Relaxed structures: Im-3m Li(110) on P63/mmc Ti(0001)

5 cells of Li(110) on 6 of Ti(0001), with [1-13] along [11-20]; the film is strained by +3.3% and +1.2% in the plane and −2.0% along its normal. The learned potential PET-MAD placed the film on the substrate, for up to three pairs of terminations. DFT then relaxed up to 6 Å on each side of the interface, with the rest of the substrate held and the rest of the film rigid, and the same atoms of each slab alone.

The interface (Li25Ti30), relaxed in r2SCAN+rVV10:
55
Lattice="-5.86 0 0 1.465 -7.6124 0 0 0 34.56" pbc="T T F"
Ti -2.939 -6.765 6.722
Ti -0.009 -6.765 6.722
Ti -4.404 -4.228 6.722
Ti -1.474 -4.228 6.722
Ti -2.939 -1.69 6.722
Ti -0.009 -1.69 6.722
Ti -4.395 -5.922 8.893
Ti -1.465 -5.922 8.893
Ti -2.93 -3.384 8.893
Ti 0 -3.384 8.893
Ti -4.395 -0.847 8.893
Ti -1.465 -0.847 8.893
Ti -2.93 -6.766 11.253
Ti 0 -6.766 11.253
Ti -4.395 -4.229 11.253
Ti -1.465 -4.229 11.253
Ti -2.93 -1.692 11.253
Ti 0 -1.692 11.253
Ti -4.401 -5.906 13.602
Ti -1.485 -5.941 13.599
Ti -2.926 -3.367 13.582
Ti -0.013 -3.389 13.584
Ti -4.384 -0.86 13.6
Ti -1.43 -0.829 13.593
Ti -3.002 -6.813 15.814
Ti -0.013 -6.736 15.807
Ti -1.503 -4.274 15.774
Ti -4.39 -4.173 15.774
Ti -2.858 -1.667 15.787
Ti 0.017 -1.73 15.802
Li -1.741 -6.381 18.347
Li -4.45 -5.037 18.388
Li -1.137 -3.337 18.368
Li -3.911 -1.911 18.366
Li -0.664 -0.378 18.35
Li -3.418 -7.189 20.828
Li -2.829 -4.127 20.825
Li -2.245 -1.079 20.843
Li -0.196 -5.653 20.881
Li 0.388 -2.616 20.894
Li -1.812 -6.404 23.276
Li -4.449 -4.882 23.276
Li -1.226 -3.36 23.276
Li -3.863 -1.837 23.276
Li -0.64 -0.315 23.276
Li -3.418 -7.176 25.658
Li -0.195 -5.654 25.658
Li -2.832 -4.131 25.658
Li 0.391 -2.609 25.658
Li -2.246 -1.086 25.658
Li -1.811 -6.409 27.991
Li -4.448 -4.887 27.991
Li -1.225 -3.364 27.991
Li -3.862 -1.842 27.991
Li -0.639 -0.319 27.991

The strained slab of Im-3m Li(110) alone (Li25), relaxed in r2SCAN+rVV10:
25
Lattice="-5.86 0 0 1.465 -7.6124 0 0 0 23.04" pbc="T T F"
Li -1.805 -6.394 6.808
Li -4.442 -4.872 6.808
Li -1.219 -3.349 6.808
Li -3.856 -1.827 6.808
Li -0.633 -0.304 6.808
Li -3.413 -7.159 9.139
Li -0.19 -5.637 9.139
Li -2.827 -4.114 9.139
Li 0.396 -2.592 9.139
Li -2.241 -1.069 9.139
Li -1.805 -6.391 11.517
Li -4.442 -4.868 11.517
Li -1.219 -3.346 11.517
Li -3.856 -1.823 11.517
Li -0.633 -0.301 11.517
Li -3.411 -7.162 13.899
Li -0.188 -5.64 13.899
Li -2.825 -4.118 13.899
Li 0.397 -2.595 13.899
Li -2.24 -1.073 13.899
Li -1.804 -6.396 16.232
Li -4.441 -4.873 16.232
Li -1.218 -3.351 16.232
Li -3.856 -1.828 16.232
Li -0.632 -0.306 16.232
